Relaxed structures: GaAs/Al0.3125Ga0.6875As0.75P0.25 on AlAs(001)

Each layer is strained to the substrate's lattice, and an alloy is one quasirandom cell.

Bulk Al0.3125Ga0.6875As0.75P0.25, strained in its (001) plane (5 Al, 12 As, 11 Ga and 4 P atoms), relaxed in r2SCAN+rVV10:
32
Lattice="8.0115 0 0 0 8.0115 0 0 0 11.0866" pbc="T T T"
Ga 4.053 4.013 0.74
Ga 7.967 4.007 0.723
Ga 4.009 8.005 0.683
Al 8.009 8.01 0.669
As 1.996 4.013 2.093
P 6.019 4.011 2.095
As 1.994 8.004 2.09
As 6.017 8.006 2.093
Al 6.012 2.051 3.447
Al 1.999 2.009 3.478
Al 1.957 6.001 3.51
Ga 6.052 5.958 3.476
As 4.013 2.027 4.861
As 8.004 2.026 4.868
As 4.012 5.987 4.856
P 8.004 5.984 4.863
Ga 4.014 8.009 6.228
Ga 8.004 7.965 6.192
Ga 4.007 4.011 6.304
Al 8.01 4.049 6.274
P 1.999 4.016 7.606
P 6.012 4.014 7.604
As 1.996 8.002 7.615
As 6.016 8.005 7.614
Ga 1.998 2.061 8.969
Ga 6.013 2.055 8.959
Ga 2.005 5.951 8.984
Ga 6.006 5.958 8.969
As 4.014 2.025 10.382
As 8.003 2.024 10.378
As 4.014 5.987 10.384
As 8.003 5.987 10.379

A superlattice of the two layers (9 Al, 42 As, 39 Ga and 6 P atoms), relaxed in r2SCAN:
96
Lattice="8.0115 0 0 0 8.0115 0 0 0 33.5436" pbc="T T T"
Ga 4.008 4.011 0.736
Ga 8.01 4.051 0.698
Ga 4.019 8.008 0.72
Ga 7.999 7.969 0.689
As 1.994 4.017 2.122
As 6.018 4.016 2.127
As 1.995 8.001 2.104
As 6.017 8.003 2.127
Ga 1.993 2 3.513
Ga 6.019 2.004 3.523
Ga 2.002 6.012 3.535
Ga 6.009 6.009 3.542
As 0.002 2.002 4.939
As 4.003 2.002 4.921
As 0.002 6.011 4.946
As 4.004 6.01 4.943
Ga 0 0.002 6.35
Ga 4.005 0.005 6.344
Ga 0.001 4.005 6.348
Ga 4.005 4.002 6.342
As 2.004 0.002 7.755
As 6.007 0.002 7.756
As 2.004 4.005 7.755
As 6.007 4.005 7.756
Ga 2.003 2.003 9.165
Ga 6.008 2.003 9.167
Ga 2.003 6.009 9.162
Ga 6.008 6.01 9.165
As 0.002 2.002 10.576
As 4.004 2.002 10.575
As 0.002 6.01 10.576
As 4.004 6.01 10.575
Ga 0.004 0.001 11.99
Ga 4.001 0.001 11.988
Ga 0.001 4.005 11.986
Ga 4.005 4.006 11.982
As 2.005 0.002 13.413
As 6.007 0.002 13.389
As 2.006 4.003 13.394
As 6.005 4.004 13.389
Ga 2.007 2.014 14.822
Ga 6.004 2.003 14.8
Ga 2.003 5.997 14.811
Ga 6.008 6.009 14.793
As 4.017 2.009 16.234
As 8 2.007 16.215
As 4.015 6.002 16.212
As 8.002 6.003 16.209
Ga 4.054 4.018 17.648
Ga 7.964 4.007 17.628
Ga 4.01 7.999 17.626
Al 8.008 8.008 17.608
As 1.994 4.014 19.003
P 6.019 4.013 19.008
As 1.992 8.001 19.026
As 6.019 8.003 19.029
Al 1.999 2.013 20.399
Al 6.013 2.055 20.369
Al 1.955 5.995 20.434
Ga 6.053 5.954 20.403
As 4.013 2.03 21.78
As 8.005 2.028 21.79
As 4.01 5.982 21.78
P 8.005 5.979 21.79
Ga 4.015 8.009 23.148
Ga 8.005 7.964 23.115
Ga 4.007 4.009 23.23
Al 8.011 4.046 23.199
P 1.998 4.013 24.53
P 6.013 4.013 24.529
As 1.998 8.003 24.538
As 6.016 8.003 24.537
Ga 1.998 2.062 25.897
Ga 6.014 2.054 25.883
Ga 2.005 5.95 25.905
Ga 6.006 5.956 25.895
As 4.015 2.027 27.307
As 8.003 2.026 27.303
As 4.013 5.984 27.306
As 8.004 5.985 27.303
Ga 7.968 4.007 28.738
Ga 4.009 8.004 28.687
Al 8.009 8.01 28.673
Ga 4.052 4.014 28.754
As 1.996 4.014 30.113
P 6.019 4.013 30.111
As 1.992 8.004 30.09
As 6.019 8.005 30.092
Al 6.01 2.044 31.449
Al 2.002 2 31.485
Al 1.955 6.011 31.519
Ga 6.054 5.967 31.487
As 4.016 2.01 32.866
As 8.002 2.008 32.866
As 4.012 6.003 32.861
P 8.002 6.004 32.867
